Relaxed structures from a DFT study of a C vacancy near the interface of SiO2 on 4H-SiC(11-20)

They can include metastable forms and reference structures, such as a clean host or a free molecule. Learned potentials proposed many of the starting structures, and made any amorphous part.

A periodic cell (C79H4O57Si106, charge -2), relaxed in HSE06:
246
Lattice="10.6618 0 0 0 10.0772 0 0.455 0.5969 26.1351" pbc="T T T"
C 8.102 2.109 0.547
Si 2.805 0.145 0.597
C 2.818 2.076 0.579
C 4.562 7.08 0.649
C 6.429 9.511 0.617
Si 8.125 0.199 0.747
Si 4.576 5.194 0.738
Si 6.361 7.614 0.686
Si 1.022 2.636 0.8
Si 6.323 2.713 0.801
C 0.937 4.531 0.802
C 6.337 4.585 0.843
Si 9.924 5.346 0.826
C 10.059 7.216 0.756
C 1.082 9.516 0.755
Si 1.185 7.673 0.91
C 3.681 9.613 2.11
Si 5.449 0.12 2.167
Si 3.689 2.674 2.186
Si 9.008 2.716 2.175
C 3.687 4.55 2.234
C 7.296 7.083 2.228
Si 0.153 0.171 2.262
C 5.446 2.016 2.261
C 0.109 2.057 2.278
C 9.031 4.61 2.297
Si 1.921 5.168 2.311
Si 7.249 5.204 2.345
Si 3.738 7.717 2.256
Si 9.059 7.771 2.26
C 9.024 9.656 2.256
C 2 7.037 2.381
Si 2.949 0.231 3.737
C 2.768 2.124 3.711
C 8.11 2.067 3.738
C 4.649 7.037 3.734
C 6.299 9.582 3.715
Si 8.059 0.17 3.789
Si 6.303 2.615 3.827
Si 1.01 2.702 3.801
C 6.348 4.527 3.832
C 1.02 4.589 3.839
Si 4.588 5.177 3.783
Si 9.919 5.226 3.829
C 9.947 7.127 3.8
Si 6.38 7.733 3.762
Si 1.087 7.75 3.848
C 1.101 9.631 3.789
Si 0.163 0.176 5.314
C 5.378 1.992 5.325
C 0.126 2.071 5.333
Si 3.663 2.692 5.297
Si 9.004 2.68 5.298
C 3.689 4.582 5.324
C 9.018 4.576 5.342
Si 1.945 5.246 5.347
Si 7.234 5.191 5.345
C 7.258 7.092 5.316
Si 9.026 7.739 5.322
Si 3.876 7.775 5.312
C 9.016 9.623 5.304
Si 4.862 10.013 5.288
C 2.005 7.159 5.357
Si 2.932 0.225 6.849
C 8.101 2.049 6.834
Si 6.301 2.628 6.825
C 1.08 9.638 6.844
C 6.281 9.586 6.837
Si 8.056 10.228 6.813
C 2.768 2.125 6.871
Si 1.014 2.709 6.87
C 6.352 4.536 6.871
C 1.025 4.603 6.872
Si 4.588 5.183 6.865
Si 9.917 5.223 6.858
C 4.618 7.04 6.891
C 9.942 7.119 6.852
Si 6.358 7.73 6.853
Si 1.074 7.758 6.858
C 5.443 2.046 8.405
C 10.775 2.072 8.408
Si 3.67 2.69 8.384
Si 8.997 2.679 8.367
C 3.691 4.57 8.413
C 9.023 4.571 8.389
Si 1.923 5.214 8.399
Si 7.245 5.194 8.384
C 1.933 7.108 8.407
C 7.271 7.086 8.388
Si 3.712 7.727 8.376
Si 9.034 7.733 8.375
C 9.013 9.62 8.366
Si 5.454 10.22 8.374
Si 10.806 10.254 8.364
C 3.686 9.607 8.461
C 2.778 2.053 9.921
C 8.114 2.061 9.923
Si 1.01 2.688 9.94
Si 6.335 2.676 9.923
C 1.03 4.577 9.945
C 6.361 4.566 9.938
Si 4.59 5.206 9.922
Si 9.918 5.207 9.908
C 4.603 7.095 9.916
C 9.932 7.102 9.92
Si 1.039 7.734 9.921
Si 6.378 7.724 9.904
C 1.007 9.624 9.936
C 6.355 9.611 9.935
Si 2.789 10.237 9.937
Si 8.125 10.241 9.901
Si 3.664 2.676 11.431
Si 8.998 2.688 11.447
C 7.288 7.099 11.446
Si 3.712 7.715 11.427
Si 9.056 7.734 11.444
C 5.44 2.062 11.484
C 10.768 2.08 11.514
C 3.698 4.561 11.466
C 9.036 4.576 11.452
Si 1.933 5.21 11.466
Si 7.259 5.203 11.452
C 1.936 7.104 11.461
C 3.678 9.602 11.489
C 9.009 9.62 11.452
Si 5.444 10.245 11.451
Si 10.781 10.257 11.463
C 2.73 2.034 12.921
C 4.656 7.034 12.905
Si 6.389 7.739 12.943
C 8.081 2.045 12.991
Si 6.327 2.683 13.025
C 1.082 4.622 13.047
C 6.38 4.568 13.018
Si 4.6 5.158 12.995
Si 9.952 5.23 12.954
C 9.96 7.112 12.997
Si 1.078 7.745 12.999
C 0.999 9.62 13.008
C 6.307 9.628 12.993
Si 2.767 10.231 12.998
Si 8.085 10.224 12.973
Si 1.014 2.722 13.052
Si 3.569 2.596 14.429
Si 8.975 2.731 14.427
Si 3.864 7.685 14.392
C 9.037 4.612 14.469
Si 7.286 5.302 14.484
C 2.081 7.21 14.529
C 7.266 7.162 14.497
Si 9.025 7.701 14.509
C 3.714 9.527 14.499
C 8.989 9.557 14.46
Si 10.696 10.218 14.497
C 5.357 2.043 14.561
C 10.718 2.039 14.587
C 3.726 4.5 14.586
Si 1.994 5.328 14.583
Si 5.447 10.222 14.569
H 8.493 9.931 15.362
H 2.89 2.093 15.64
O 4.764 7.272 15.735
O 0.964 5.065 15.817
O 9.702 6.925 15.841
O 3.066 9.472 15.814
O 6.201 9.472 15.831
O 5.484 2.696 15.857
O 6.434 5.014 15.853
Si 10.019 5.319 15.892
Si 1.785 8.412 15.947
O 0.566 9.472 15.853
O 8.456 2.349 15.959
O 0.334 2.437 15.978
Si 4.994 4.281 15.971
Si 6.299 7.827 15.957
Si 9.688 2.821 16.924
O 9.609 4.438 17.204
O 1.654 7.624 17.345
O 4.368 4.592 17.417
O 6.94 7.503 17.422
O 9.686 2.094 18.333
Si 1.716 7.804 18.94
Si 7.157 8.122 18.911
Si 4.549 4.28 18.979
O 8.595 8.879 18.989
O 3.286 8.063 19.225
O 5.847 9.047 19.153
O 3.979 2.829 19.303
O 0.611 8.918 19.347
O 6.109 4.316 19.365
O 3.733 10.451 19.62
O 1.393 6.48 19.821
Si 9.325 2.134 19.902
O 3.74 5.343 19.858
Si 4.399 9.032 19.863
Si 9.825 9.218 20.01
O 7.777 2.477 20.144
O 7.195 7.07 20.125
Si 3.311 1.75 20.269
O 1.719 1.978 20.283
O 9.685 0.678 20.444
O 10.186 3.214 20.727
Si 6.873 3.703 20.655
Si 2.467 5.714 20.772
Si 1 2.985 21.326
O 7.734 4.879 21.327
O 1.762 4.404 21.372
O 9.739 8.433 21.405
O 4.581 8.657 21.418
Si 7.173 6.365 21.582
O 3.745 1.777 21.815
O 5.811 3.242 21.751
O 3.018 6.618 21.995
O 5.653 6.376 22.139
Si 4.402 7.374 22.391
Si 5.017 2.216 22.696
O 8.109 7.031 22.707
O 1.019 2.33 22.805
Si 8.995 8.373 22.837
O 5.931 0.947 23.008
O 8.004 9.603 23.126
O 4.39 7.873 23.908
Si 7.218 0.673 23.96
O 8.096 2.036 23.958
O 4.529 2.928 24.037
O 10.129 8.284 23.984
O 10.041 3.773 24.065
Si 0.861 3.153 24.196
O 2.228 4.035 24.349
O 7.609 4.564 24.465
Si 8.655 3.307 24.801
Si 3.637 3.675 25.151
Si 3.961 8.352 25.39
Si 10.297 8.974 25.441
O 3.84 9.987 25.42
O 6.495 10.448 25.39
O 4.328 5.096 25.541
O 7.463 7.397 25.481
O 9.141 10.108 25.537
Si 7.777 5.78 25.557
O 0.948 9.959 25.553
O 0.762 2.466 25.652
H 6.025 2.89 25.749
O 9.386 5.627 25.719
O 2.475 7.744 25.715
H 1.916 5.53 26.068

A periodic cell (C159H8O114Si212, charge +2), relaxed in HSE06:
493
Lattice="10.6618 10.0772 0 -10.6618 10.0772 0 0.455 0.5969 26.1351" pbc="T T T"
C -2.556 12.19 0.542
C 8.106 12.191 0.539
C -4.244 9.519 0.62
C 6.415 9.52 0.613
Si -7.862 10.228 0.628
Si 2.792 10.238 0.615
C -7.835 12.152 0.593
C 2.83 12.151 0.595
Si 4.576 5.182 0.727
C -6.112 7.075 0.666
C 4.552 7.074 0.669
Si -4.319 7.62 0.67
Si 6.346 7.619 0.667
Si -2.543 10.288 0.726
Si 8.12 10.29 0.722
Si 4.574 15.268 0.728
Si 1.025 2.631 0.768
C 0.935 4.529 0.79
C -4.325 4.597 0.833
Si -0.74 5.35 0.797
C -0.61 7.22 0.752
C -9.586 9.513 0.757
C 1.081 9.511 0.759
Si 1.024 12.717 0.767
Si -4.33 12.801 0.776
Si 6.337 12.807 0.768
C 0.936 14.609 0.789
C -4.323 14.672 0.831
Si -0.739 15.431 0.795
C -0.611 17.299 0.751
Si 1.173 7.665 0.893
Si 1.176 17.748 0.898
Si -1.639 2.728 2.139
Si 5.458 10.232 2.149
Si -1.645 12.806 2.142
Si 0.127 0.171 2.228
C 3.685 4.55 2.248
C -3.389 7.107 2.232
C 7.271 7.108 2.23
Si 3.714 7.7 2.241
Si -1.615 7.768 2.239
C -6.987 9.615 2.201
C 3.685 9.606 2.214
C -1.641 9.656 2.246
C 9.008 9.656 2.241
Si -5.212 10.223 2.164
Si 0.121 10.255 2.216
Si -6.965 12.736 2.187
Si 3.71 12.752 2.174
Si -1.609 17.847 2.239
C 0.119 2.055 2.266
C -1.634 4.619 2.28
Si -3.41 5.225 2.316
Si 1.911 5.154 2.291
Si -6.941 7.712 2.253
C -5.2 12.112 2.265
C 0.124 12.133 2.267
C 5.464 12.112 2.262
C 3.685 14.626 2.251
C -1.632 14.696 2.279
Si 1.912 15.24 2.292
Si -3.408 15.298 2.313
C 1.986 7.029 2.381
C 1.986 17.107 2.382
C -4.304 9.615 3.729
C 6.341 9.607 3.725
Si 2.752 10.287 3.656
C -7.869 12.136 3.743
C 2.798 12.134 3.75
C -2.528 12.165 3.725
C 8.131 12.164 3.727
Si 1.011 2.674 3.796
C -4.314 4.569 3.822
C 1.017 4.562 3.823
Si -0.753 5.21 3.812
Si 4.582 5.17 3.78
C -6.048 7.097 3.78
C -0.741 7.115 3.791
C 4.619 7.108 3.774
Si -4.281 7.731 3.77
Si 1.032 7.708 3.816
Si 6.398 7.721 3.769
C -9.635 9.608 3.768
C 1.039 9.602 3.786
Si -7.86 10.241 3.75
Si -2.537 10.272 3.765
Si 8.142 10.279 3.766
Si -4.312 12.753 3.785
Si 0.996 12.765 3.799
Si 6.356 12.765 3.772
C 1.02 14.637 3.825
C -4.31 14.65 3.819
Si -0.751 15.291 3.811
Si 4.579 15.279 3.785
C -0.744 17.191 3.789
Si 1.04 17.796 3.828
Si 0.138 0.167 5.311
C 0.126 2.058 5.327
Si -1.644 2.696 5.295
C -1.643 4.581 5.335
C 3.689 4.574 5.321
Si -3.418 5.209 5.341
Si 1.908 5.176 5.343
C -3.405 7.103 5.313
C 7.257 7.103 5.313
Si 3.706 7.536 5.311
Si -6.96 7.724 5.311
Si -1.638 7.733 5.321
C -6.973 9.613 5.293
C -1.645 9.624 5.303
C 9.011 9.623 5.303
Si -5.198 10.242 5.286
Si 0.121 10.254 5.311
Si 5.558 10.279 5.28
C -5.198 12.137 5.317
C 0.126 12.136 5.328
C 5.454 12.131 5.317
Si -6.978 12.747 5.294
Si -1.654 12.772 5.295
Si 3.685 12.772 5.295
C 3.688 14.646 5.321
C -1.641 14.657 5.335
Si -3.415 15.28 5.34
Si 1.913 15.284 5.343
Si -1.628 17.808 5.32
C 1.921 7.111 5.352
C 1.925 17.175 5.351
C -6.074 7.1 6.842
C 4.592 7.109 6.85
Si -4.301 7.728 6.846
Si 6.377 7.717 6.846
C -9.642 9.616 6.849
C -4.309 9.616 6.83
C 1.027 9.608 6.837
C 6.331 9.608 6.828
Si -7.863 10.242 6.838
Si -2.538 10.251 6.843
Si 8.14 10.256 6.84
C -7.868 12.139 6.833
C -2.536 12.144 6.838
C 2.797 12.137 6.83
C 8.122 12.143 6.836
Si 1.017 2.681 6.866
C -4.309 4.574 6.866
C 1.023 4.577 6.874
Si -0.754 5.208 6.866
Si 4.584 5.178 6.865
C -0.743 7.107 6.853
Si 1.025 7.716 6.887
Si -4.315 12.758 6.858
Si 0.999 12.773 6.864
Si 6.354 12.771 6.871
C -4.306 14.654 6.868
C 1.026 14.651 6.873
Si -0.752 15.288 6.866
Si 4.581 15.287 6.859
C -0.745 17.183 6.854
Si 1.033 17.804 6.873
Si 2.734 10.294 6.95
C 0.125 2.066 8.403
Si -1.648 2.691 8.39
C -1.64 4.579 8.391
C 3.69 4.575 8.392
Si -3.414 5.21 8.401
Si 1.914 5.201 8.412
C -3.409 7.103 8.377
C 1.921 7.101 8.401
C 7.252 7.104 8.378
Si -6.965 7.725 8.378
Si -1.637 7.727 8.392
Si 3.689 7.712 8.391
C -6.977 9.613 8.374
C -1.645 9.617 8.375
C 3.694 9.605 8.362
C 9.007 9.618 8.376
Si -5.202 10.245 8.378
Si 0.118 10.257 8.409
Si 5.467 10.255 8.387
C -5.204 12.14 8.392
C 0.127 12.143 8.403
C 5.459 12.141 8.393
Si -6.981 12.756 8.378
Si -1.654 12.769 8.388
Si 3.692 12.773 8.392
C -1.639 14.656 8.392
C 3.69 14.652 8.388
Si -3.413 15.284 8.403
Si 1.915 15.287 8.41
C 1.922 17.18 8.399
Si -1.632 17.805 8.39
Si 0.13 20.327 8.39
C -4.301 4.577 9.932
C 1.029 4.577 9.942
Si -0.746 5.209 9.926
Si 4.587 5.201 9.933
C -6.068 7.098 9.896
C -0.738 7.105 9.917
C 4.594 7.098 9.896
Si -4.295 7.728 9.916
Si 1.03 7.727 9.941
Si 6.369 7.727 9.918
C -9.651 9.623 9.926
C -4.314 9.618 9.912
C 1.014 9.621 9.926
C 6.345 9.618 9.91
Si -7.872 10.242 9.917
Si -2.541 10.249 9.921
Si 2.781 10.251 9.934
Si 8.124 10.25 9.92
C -7.876 12.136 9.9
C -2.542 12.143 9.921
C 2.787 12.136 9.899
C 8.119 12.144 9.921
Si -4.319 12.764 9.94
Si 6.348 12.769 9.946
C -4.301 14.654 9.932
C 1.03 14.656 9.941
Si -0.745 15.288 9.926
Si 4.586 15.285 9.931
C -0.738 17.183 9.917
Si 1.034 17.808 9.934
Si 1.012 2.688 9.954
Si 1.011 12.773 9.956
C -3.38 7.106 11.438
C 7.282 7.106 11.437
Si -6.957 7.715 11.429
Si 3.705 7.711 11.431
C -6.984 9.605 11.449
C -1.655 9.623 11.447
C 3.68 9.602 11.444
C 9.006 9.624 11.447
Si -6.994 12.757 11.435
Si 3.67 12.762 11.439
C 0.11 2.082 11.508
Si -1.659 2.693 11.465
C -1.628 4.58 11.451
C 3.696 4.563 11.458
Si -3.404 5.21 11.467
Si 1.93 5.209 11.48
C 1.931 7.105 11.457
Si -1.611 7.736 11.46
Si -5.22 10.253 11.453
Si 0.116 10.261 11.478
Si 5.444 10.255 11.455
C -5.218 12.145 11.475
C 5.444 12.145 11.476
C 0.111 12.159 11.506
Si -1.661 12.771 11.463
C 3.696 14.641 11.457
C -1.628 14.658 11.451
Si -3.404 15.286 11.467
Si 1.93 15.291 11.48
C 1.931 17.183 11.456
Si -1.609 17.814 11.459
Si 0.12 20.337 11.473
C -6.01 7.038 12.893
C 4.652 7.037 12.892
C -7.929 12.114 12.907
C 2.733 12.114 12.906
C -4.283 4.573 13.013
C 1.081 4.624 13.045
Si -0.711 5.233 12.969
Si 4.598 5.159 13.006
C -0.706 7.116 12.995
Si -4.278 7.742 12.952
Si 1.074 7.745 13.013
Si 6.385 7.742 12.952
C -4.358 9.632 12.98
C 0.999 9.622 13.001
C 6.304 9.632 12.978
Si -7.897 10.234 12.986
Si -2.58 10.23 12.984
Si 2.763 10.236 12.987
Si 8.083 10.23 12.983
C -2.578 12.127 12.988
C 8.083 12.127 12.988
Si -4.332 12.766 13.035
Si 6.331 12.768 13.037
C -4.283 14.649 13.013
C 1.081 14.701 13.045
Si 4.598 15.239 13.006
Si -0.711 15.311 12.968
C -0.706 17.193 12.995
Si 1.075 17.824 13.011
C 0.998 19.7 13.001
Si 1.016 2.725 13.062
Si 1.016 12.805 13.063
Si -1.684 2.735 14.438
Si -6.802 7.687 14.393
Si 3.86 7.686 14.392
Si -7.093 12.675 14.431
Si 3.569 12.676 14.432
Si -1.685 12.813 14.438
C -1.626 4.615 14.47
Si -3.376 5.306 14.493
C -3.4 7.165 14.495
C 2.078 7.211 14.526
C 7.262 7.165 14.494
Si -1.641 7.704 14.522
C -6.949 9.529 14.48
C 3.715 9.527 14.477
C -1.675 9.56 14.458
C 8.987 9.561 14.458
Si 0.033 10.222 14.507
Si 10.696 10.222 14.505
C -1.626 14.692 14.47
Si -3.376 15.382 14.493
C 2.078 17.289 14.526
Si -1.64 17.782 14.521
C 0.06 2.042 14.588
C 3.725 4.5 14.583
Si 1.994 5.331 14.595
Si -5.219 10.226 14.573
Si 5.444 10.226 14.572
C -5.305 12.123 14.559
C 0.06 12.12 14.587
C 5.356 12.123 14.559
C 3.724 14.578 14.582
Si 1.994 15.41 14.595
H -2.168 9.937 15.362
H 8.494 9.938 15.362
H -7.789 12.162 15.627
H 2.87 12.16 15.624
O -5.901 7.272 15.724
O 4.76 7.273 15.723
O -4.233 5.01 15.848
O 0.96 5.064 15.816
O -0.96 6.926 15.839
O -7.605 9.484 15.785
O -4.461 9.471 15.82
O 3.056 9.486 15.78
O 6.201 9.471 15.818
O -4.233 15.09 15.849
O 0.96 15.141 15.816
O -0.961 17.004 15.839
O 0.56 19.544 15.85
Si -0.645 5.319 15.907
O 0.561 9.466 15.85
O -5.188 12.772 15.853
O 5.47 12.771 15.853
Si -0.645 15.397 15.907
O 0.334 2.442 15.971
Si -4.368 7.828 15.969
Si 6.294 7.827 15.969
Si 1.785 8.414 15.957
O -2.204 12.421 15.957
O 8.456 12.422 15.957
O 0.335 12.52 15.971
Si -5.673 14.359 15.986
Si 4.988 14.359 15.986
Si 1.785 18.492 15.957
Si -0.974 2.815 16.934
Si -0.973 12.892 16.934
O -1.059 4.432 17.206
O -1.059 14.51 17.206
O 1.667 7.626 17.346
O 1.666 17.703 17.347
O 4.36 4.6 17.421
O -3.727 7.501 17.424
O 6.934 7.502 17.424
O 4.359 14.677 17.421
O -0.969 2.082 18.334
O -0.965 12.16 18.334
Si 1.718 7.801 18.95
Si -3.508 8.126 18.917
Si 7.154 8.127 18.917
Si 1.718 17.879 18.95
O -2.067 8.876 18.98
O 8.595 8.875 18.98
Si -6.119 14.357 18.986
Si 4.543 14.357 18.986
O 5.843 9.05 19.15
O -7.371 8.046 19.235
O 3.291 8.045 19.234
O -4.819 9.049 19.15
O 0.612 8.917 19.346
O -6.662 12.89 19.288
O 4.005 12.888 19.289
O 0.612 18.997 19.345
O -4.559 14.411 19.372
O 6.103 14.414 19.372
O -6.95 10.439 19.631
O 3.709 10.437 19.63
O 1.385 6.48 19.832
O 1.384 16.559 19.832
Si -1.344 2.126 19.9
O 3.723 5.321 19.878
Si -6.265 9.028 19.864
Si 4.397 9.027 19.863
Si -1.343 12.203 19.9
O 3.719 15.395 19.878
Si -0.839 9.218 19.999
Si -0.838 19.296 19.998
O -3.47 7.084 20.143
O 7.189 7.083 20.142
O -2.892 12.553 20.128
O 7.769 12.554 20.129
O 1.717 2.004 20.263
Si -7.357 11.829 20.253
Si 3.305 11.828 20.251
O 1.718 12.084 20.263
O -0.984 10.749 20.45
O 9.675 10.749 20.451
Si -3.784 13.782 20.644
Si 6.877 13.784 20.644
O -0.492 3.21 20.734
O -0.493 13.287 20.736
Si 2.454 5.713 20.786
Si 2.452 15.791 20.787
Si 0.991 2.993 21.31
O -2.926 4.876 21.333
Si 0.991 13.072 21.311
O -2.925 14.952 21.331
O 1.738 4.417 21.41
O -0.937 8.43 21.398
O -6.073 8.657 21.424
O 4.589 8.657 21.423
O 1.736 14.496 21.413
O -0.936 18.505 21.396
Si -3.489 6.36 21.585
Si -3.488 16.436 21.584
O -6.932 11.874 21.808
O 3.731 11.87 21.807
O -4.827 13.313 21.763
O 5.832 13.315 21.762
O 3.019 6.615 22.014
O 3.018 16.693 22.013
O -5.003 6.372 22.167
O 5.66 6.372 22.169
Si -6.258 7.371 22.382
Si 4.406 7.371 22.379
O -2.553 7.013 22.731
Si -5.651 12.291 22.672
Si 5.012 12.29 22.669
O -2.552 17.09 22.73
O 1.013 2.319 22.794
Si -1.673 8.359 22.821
O 1.015 12.396 22.795
Si -1.671 18.435 22.819
O -4.759 11.007 23.016
O 5.906 11.008 23.014
O -2.666 9.579 23.164
O 7.997 9.579 23.16
O -6.266 7.88 23.916
O 4.398 7.885 23.914
Si -3.467 10.741 23.941
Si 7.199 10.741 23.937
O -0.53 8.278 23.978
O -2.573 12.095 23.963
O 8.089 12.097 23.964
O -6.119 12.987 24.045
O 4.541 12.981 24.045
O -0.531 18.354 23.977
O -0.615 3.778 24.077
O -0.615 13.85 24.085
Si 0.863 3.136 24.172
Si 0.863 13.211 24.173
O 2.225 4.023 24.37
O 2.225 14.099 24.372
O -3.067 4.552 24.466
O -3.065 14.628 24.464
Si -2.008 3.302 24.763
Si -2.012 13.376 24.766
Si 3.644 3.663 25.128
Si 3.647 13.744 25.123
Si -6.704 8.343 25.381
Si 3.962 8.338 25.381
Si -0.359 8.972 25.413
O -4.173 10.474 25.407
O 6.485 10.473 25.403
Si -0.356 19.05 25.411
Si -2.89 5.79 25.522
O -3.211 7.408 25.487
O 7.447 7.406 25.486
O -6.791 9.979 25.498
O 3.882 9.977 25.511
Si -2.889 15.864 25.52
O 0.766 2.448 25.643
O 4.319 5.089 25.554
O 0.976 9.94 25.555
O -1.5 10.11 25.555
O 9.153 10.103 25.552
O 0.776 12.519 25.645
O 4.322 15.163 25.555
O 0.969 20.025 25.551
O -1.284 5.646 25.704
O 2.478 7.738 25.723
H -4.646 12.962 25.747
H 6.011 12.959 25.749
O -1.284 15.724 25.703
O 2.473 17.815 25.722
H 1.913 5.523 26.052
H 1.914 15.606 26.053
